Relaxed structures: SrCa3Cu4

In SrCa3Cu4, one Ca atom in 12 (site 3 of 3) was replaced by Mg, Sc or Ta. All runs used one cell of 32 atoms, in which the atoms and the lattice relaxed.

SrCa3Cu4 (P3m1), relaxed in r2SCAN+D3(BJ)-ATM:
{"group": "P3m1", "cell": {"a": 4.14, "c": 14.625}, "sites": [["Ca", "1a", 0, 0, 0.2653], ["Ca", "1b", "1/3", "2/3", 0.4946], ["Ca", "1b", "1/3", "2/3", 0.7495], ["Cu", "1a", 0, 0, 0.6217], ["Cu", "1b", "1/3", "2/3", 0.1395], ["Cu", "1c", "2/3", "1/3", 0.139], ["Cu", "1c", "2/3", "1/3", 0.622], ["Sr", "1a", 0, 0, 0.9955]]}

SrCa3Cu4 (P3m1), relaxed in HSE06:
{"group": "P3m1", "cell": {"a": 4.242, "c": 14.796}, "sites": [["Ca", "1a", 0, 0, 0.735], ["Ca", "1b", "1/3", "2/3", 0.2505], ["Ca", "1b", "1/3", "2/3", 0.5052], ["Cu", "1a", 0, 0, 0.378], ["Cu", "1b", "1/3", "2/3", 0.8609], ["Cu", "1c", "2/3", "1/3", 0.3778], ["Cu", "1c", "2/3", "1/3", 0.8614], ["Sr", "1a", 0, 0, 0.0042]]}

Mg substituting for Ca (site 3 of 3) in SrCa3Cu4 (P3m1), 1 in 12, relaxed in r2SCAN:
{"group": "P3m1", "cell": {"a": 8.309, "c": 14.63}, "sites": [["Ca", "1a", 0, 0, 0.5009], ["Ca", "1b", "1/3", "2/3", 0.737], ["Ca", "3d", 0.0006, 0.5003, 0.2484], ["Ca", "3d", 0.3339, 0.1669, 0.7377], ["Ca", "3d", 0.5002, 0.0003, 0.5007], ["Cu", "1a", 0, 0, 0.8641], ["Cu", "1b", "1/3", "2/3", 0.3743], ["Cu", "1c", "2/3", "1/3", 0.3736], ["Cu", "1c", "2/3", "1/3", 0.865], ["Cu", "3d", 0.1657, 0.3314, 0.3725], ["Cu", "3d", 0.1663, 0.3327, 0.8641], ["Cu", "3d", 0.3316, 0.1658, 0.3723], ["Cu", "3d", 0.5003, 0.0005, 0.8638], ["Mg", "1a", 0, 0, 0.2675], ["Sr", "1b", "1/3", "2/3", 0.0041], ["Sr", "3d", 0.3315, 0.1658, 0.009]]}

Mg substituting for Ca (site 3 of 3) in SrCa3Cu4 (P3m1), 1 in 12, relaxed in PBEsol:
{"group": "P3m1", "cell": {"a": 8.284, "c": 14.209}, "sites": [["Ca", "1a", 0, 0, 0.5011], ["Ca", "1b", "1/3", "2/3", 0.7372], ["Ca", "3d", 0.0007, 0.5004, 0.248], ["Ca", "3d", 0.3342, 0.1671, 0.7378], ["Ca", "3d", 0.5002, 0.0003, 0.501], ["Cu", "1a", 0, 0, 0.8636], ["Cu", "1b", "1/3", "2/3", 0.374], ["Cu", "1c", "2/3", "1/3", 0.3731], ["Cu", "1c", "2/3", "1/3", 0.8657], ["Cu", "3d", 0.1659, 0.3318, 0.3722], ["Cu", "3d", 0.1665, 0.3329, 0.8643], ["Cu", "3d", 0.3319, 0.166, 0.3719], ["Cu", "3d", 0.5003, 0.0006, 0.8645], ["Mg", "1a", 0, 0, 0.2649], ["Sr", "1b", "1/3", "2/3", 0.005], ["Sr", "3d", 0.3305, 0.1652, 0.0095]]}

Mg substituting for Ca (site 3 of 3) in SrCa3Cu4 (P3m1), 1 in 12, relaxed in r2SCAN+D3(BJ)-ATM:
{"group": "P3m1", "cell": {"a": 8.266, "c": 14.43}, "sites": [["Ca", "1a", 0, 0, 0.5022], ["Ca", "1b", "1/3", "2/3", 0.7354], ["Ca", "3d", 0.0008, 0.5004, 0.2473], ["Ca", "3d", 0.334, 0.167, 0.7361], ["Ca", "3d", 0.5002, 0.0004, 0.5024], ["Cu", "1a", 0, 0, 0.8637], ["Cu", "1b", "1/3", "2/3", 0.3747], ["Cu", "1c", "2/3", "1/3", 0.3738], ["Cu", "1c", "2/3", "1/3", 0.8652], ["Cu", "3d", 0.1657, 0.3313, 0.3724], ["Cu", "3d", 0.1664, 0.3327, 0.8639], ["Cu", "3d", 0.3315, 0.1658, 0.3722], ["Cu", "3d", 0.5003, 0.0006, 0.8638], ["Mg", "1a", 0, 0, 0.2648], ["Sr", "1b", "1/3", "2/3", 0.0056], ["Sr", "3d", 0.3307, 0.1654, 0.011]]}

Mg substituting for Ca (site 3 of 3) in SrCa3Cu4 (P3m1), 1 in 12, relaxed in HSE06:
{"group": "P3m1", "cell": {"a": 8.473, "c": 14.577}, "sites": [["Ca", "1a", 0, 0, 0.5025], ["Ca", "1b", "1/3", "2/3", 0.7352], ["Ca", "3d", 0.0011, 0.5005, 0.2472], ["Ca", "3d", 0.3342, 0.1671, 0.7361], ["Ca", "3d", 0.5002, 0.0004, 0.5024], ["Cu", "1a", 0, 0, 0.8638], ["Cu", "1b", "1/3", "2/3", 0.3746], ["Cu", "1c", "2/3", "1/3", 0.3735], ["Cu", "1c", "2/3", "1/3", 0.8653], ["Cu", "3d", 0.1656, 0.3312, 0.3721], ["Cu", "3d", 0.1664, 0.3328, 0.8639], ["Cu", "3d", 0.3314, 0.1657, 0.3718], ["Cu", "3d", 0.5003, 0.0006, 0.864], ["Mg", "1a", 0, 0, 0.2674], ["Sr", "1b", "1/3", "2/3", 0.0053], ["Sr", "3d", 0.3311, 0.1655, 0.0105]]}

Sc substituting for Ca (site 3 of 3) in SrCa3Cu4 (P3m1), 1 in 12, relaxed in r2SCAN:
{"group": "P3m1", "cell": {"a": 8.318, "c": 14.624}, "sites": [["Ca", "1a", 0, 0, 0.5046], ["Ca", "1b", "1/3", "2/3", 0.7365], ["Ca", "3d", 0.0007, 0.5004, 0.2479], ["Ca", "3d", 0.3344, 0.1672, 0.7376], ["Ca", "3d", 0.5002, 0.0005, 0.5006], ["Cu", "1a", 0, 0, 0.8625], ["Cu", "1b", "1/3", "2/3", 0.3754], ["Cu", "1c", "2/3", "1/3", 0.3744], ["Cu", "1c", "2/3", "1/3", 0.8654], ["Cu", "3d", 0.1655, 0.331, 0.3721], ["Cu", "3d", 0.1666, 0.3331, 0.8632], ["Cu", "3d", 0.3311, 0.1655, 0.3716], ["Cu", "3d", 0.5002, 0.0005, 0.8636], ["Sc", "1a", 0, 0, 0.2738], ["Sr", "1b", "1/3", "2/3", 0.0038], ["Sr", "3d", 0.3297, 0.1649, 0.0086]]}

Sc substituting for Ca (site 3 of 3) in SrCa3Cu4 (P3m1), 1 in 12, relaxed in PBEsol:
{"group": "P3m1", "cell": {"a": 8.278, "c": 14.262}, "sites": [["Ca", "1a", 0, 0, 0.505], ["Ca", "1b", "1/3", "2/3", 0.7365], ["Ca", "3d", 0.0009, 0.5004, 0.2475], ["Ca", "3d", 0.335, 0.1675, 0.7375], ["Ca", "3d", 0.5003, 0.0006, 0.5008], ["Cu", "1a", 0, 0, 0.8621], ["Cu", "1b", "1/3", "2/3", 0.3752], ["Cu", "1c", "2/3", "1/3", 0.3741], ["Cu", "1c", "2/3", "1/3", 0.8661], ["Cu", "3d", 0.1656, 0.3312, 0.3719], ["Cu", "3d", 0.1666, 0.3332, 0.8633], ["Cu", "3d", 0.3313, 0.1657, 0.3714], ["Cu", "3d", 0.5002, 0.0004, 0.8641], ["Sc", "1a", 0, 0, 0.2725], ["Sr", "1b", "1/3", "2/3", 0.0044], ["Sr", "3d", 0.3291, 0.1645, 0.009]]}

Sc substituting for Ca (site 3 of 3) in SrCa3Cu4 (P3m1), 1 in 12, relaxed in r2SCAN+D3(BJ)-ATM:
{"group": "P3m1", "cell": {"a": 8.274, "c": 14.442}, "sites": [["Ca", "1a", 0, 0, 0.5059], ["Ca", "1b", "1/3", "2/3", 0.7348], ["Ca", "3d", 0.001, 0.5005, 0.2468], ["Ca", "3d", 0.3349, 0.1675, 0.7359], ["Ca", "3d", 0.5003, 0.0007, 0.5022], ["Cu", "1a", 0, 0, 0.8617], ["Cu", "1b", "1/3", "2/3", 0.3759], ["Cu", "1c", "2/3", "1/3", 0.3746], ["Cu", "1c", "2/3", "1/3", 0.8657], ["Cu", "3d", 0.1655, 0.331, 0.3723], ["Cu", "3d", 0.1665, 0.333, 0.8628], ["Cu", "3d", 0.3312, 0.1656, 0.3717], ["Cu", "3d", 0.5002, 0.0005, 0.8635], ["Sc", "1a", 0, 0, 0.2718], ["Sr", "1b", "1/3", "2/3", 0.0051], ["Sr", "3d", 0.3289, 0.1645, 0.0103]]}

Sc substituting for Ca (site 3 of 3) in SrCa3Cu4 (P3m1), 1 in 12, relaxed in HSE06:
{"group": "P3m1", "cell": {"a": 8.468, "c": 14.624}, "sites": [["Ca", "1a", 0, 0, 0.5057], ["Ca", "1b", "1/3", "2/3", 0.735], ["Ca", "3d", 0.0011, 0.5005, 0.2466], ["Ca", "3d", 0.3346, 0.1673, 0.7363], ["Ca", "3d", 0.5004, 0.0007, 0.502], ["Cu", "1a", 0, 0, 0.8625], ["Cu", "1b", "1/3", "2/3", 0.3756], ["Cu", "1c", "2/3", "1/3", 0.3742], ["Cu", "1c", "2/3", "1/3", 0.8661], ["Cu", "3d", 0.1651, 0.3301, 0.3716], ["Cu", "3d", 0.1666, 0.3331, 0.8633], ["Cu", "3d", 0.3302, 0.1651, 0.3709], ["Cu", "3d", 0.5003, 0.0005, 0.864], ["Sc", "1a", 0, 0, 0.273], ["Sr", "1b", "1/3", "2/3", 0.0049], ["Sr", "3d", 0.329, 0.1645, 0.0103]]}

Ta substituting for Ca (site 3 of 3) in SrCa3Cu4 (P3m1), 1 in 12, relaxed in r2SCAN:
{"group": "P3m1", "cell": {"a": 8.311, "c": 14.422}, "sites": [["Ca", "1a", 0, 0, 0.5072], ["Ca", "1b", "1/3", "2/3", 0.7357], ["Ca", "3d", 0.0026, 0.5013, 0.2443], ["Ca", "3d", 0.3366, 0.1683, 0.7387], ["Ca", "3d", 0.5008, 0.0017, 0.498], ["Cu", "1a", 0, 0, 0.8641], ["Cu", "1b", "1/3", "2/3", 0.3729], ["Cu", "1c", "2/3", "1/3", 0.3691], ["Cu", "1c", "2/3", "1/3", 0.8711], ["Cu", "3d", 0.1645, 0.329, 0.3678], ["Cu", "3d", 0.1664, 0.3329, 0.8646], ["Cu", "3d", 0.3298, 0.1649, 0.3659], ["Cu", "3d", 0.5005, 0.001, 0.8666], ["Sr", "1b", "1/3", "2/3", 0.0036], ["Sr", "3d", 0.3256, 0.1628, 0.0144], ["Ta", "1a", 0, 0, 0.2878]]}

Ta substituting for Ca (site 3 of 3) in SrCa3Cu4 (P3m1), 1 in 12, relaxed in PBEsol:
{"group": "P3m1", "cell": {"a": 8.271, "c": 14.036}, "sites": [["Ca", "1a", 0, 0, 0.5067], ["Ca", "1b", "1/3", "2/3", 0.7363], ["Ca", "3d", 0.003, 0.5015, 0.2432], ["Ca", "3d", 0.3373, 0.1687, 0.7388], ["Ca", "3d", 0.501, 0.002, 0.4982], ["Cu", "1a", 0, 0, 0.8634], ["Cu", "1b", "1/3", "2/3", 0.3729], ["Cu", "1c", "2/3", "1/3", 0.3688], ["Cu", "1c", "2/3", "1/3", 0.8729], ["Cu", "3d", 0.1647, 0.3294, 0.3668], ["Cu", "3d", 0.1665, 0.333, 0.8651], ["Cu", "3d", 0.3301, 0.1651, 0.3646], ["Cu", "3d", 0.5005, 0.0009, 0.8679], ["Sr", "1b", "1/3", "2/3", 0.0055], ["Sr", "3d", 0.3235, 0.1618, 0.0158], ["Ta", "1a", 0, 0, 0.284]]}

Ta substituting for Ca (site 3 of 3) in SrCa3Cu4 (P3m1), 1 in 12, relaxed in r2SCAN+D3(BJ)-ATM:
{"group": "P3m1", "cell": {"a": 8.27, "c": 14.206}, "sites": [["Ca", "1a", 0, 0, 0.5077], ["Ca", "1b", "1/3", "2/3", 0.7342], ["Ca", "3d", 0.0034, 0.5017, 0.2428], ["Ca", "3d", 0.3375, 0.1688, 0.7374], ["Ca", "3d", 0.5011, 0.0022, 0.4994], ["Cu", "1a", 0, 0, 0.8634], ["Cu", "1b", "1/3", "2/3", 0.3734], ["Cu", "1c", "2/3", "1/3", 0.3685], ["Cu", "1c", "2/3", "1/3", 0.8729], ["Cu", "3d", 0.1645, 0.3291, 0.3674], ["Cu", "3d", 0.1664, 0.3328, 0.8645], ["Cu", "3d", 0.33, 0.165, 0.3649], ["Cu", "3d", 0.5006, 0.0011, 0.8673], ["Sr", "1b", "1/3", "2/3", 0.0051], ["Sr", "3d", 0.3234, 0.1617, 0.0172], ["Ta", "1a", 0, 0, 0.2842]]}

Ta substituting for Ca (site 3 of 3) in SrCa3Cu4 (P3m1), 1 in 12, relaxed in HSE06:
{"group": "P3m1", "cell": {"a": 8.457, "c": 14.385}, "sites": [["Ca", "1a", 0, 0, 0.5071], ["Ca", "1b", "1/3", "2/3", 0.7341], ["Ca", "3d", 0.0036, 0.5018, 0.2429], ["Ca", "3d", 0.3373, 0.1686, 0.7375], ["Ca", "3d", 0.5011, 0.0022, 0.4997], ["Cu", "1a", 0, 0, 0.8636], ["Cu", "1b", "1/3", "2/3", 0.3735], ["Cu", "1c", "2/3", "1/3", 0.3686], ["Cu", "1c", "2/3", "1/3", 0.8731], ["Cu", "3d", 0.1637, 0.3274, 0.367], ["Cu", "3d", 0.1664, 0.3328, 0.8646], ["Cu", "3d", 0.3285, 0.1642, 0.3643], ["Cu", "3d", 0.5005, 0.0011, 0.8673], ["Sr", "1b", "1/3", "2/3", 0.0047], ["Sr", "3d", 0.3235, 0.1618, 0.017], ["Ta", "1a", 0, 0, 0.2861]]}
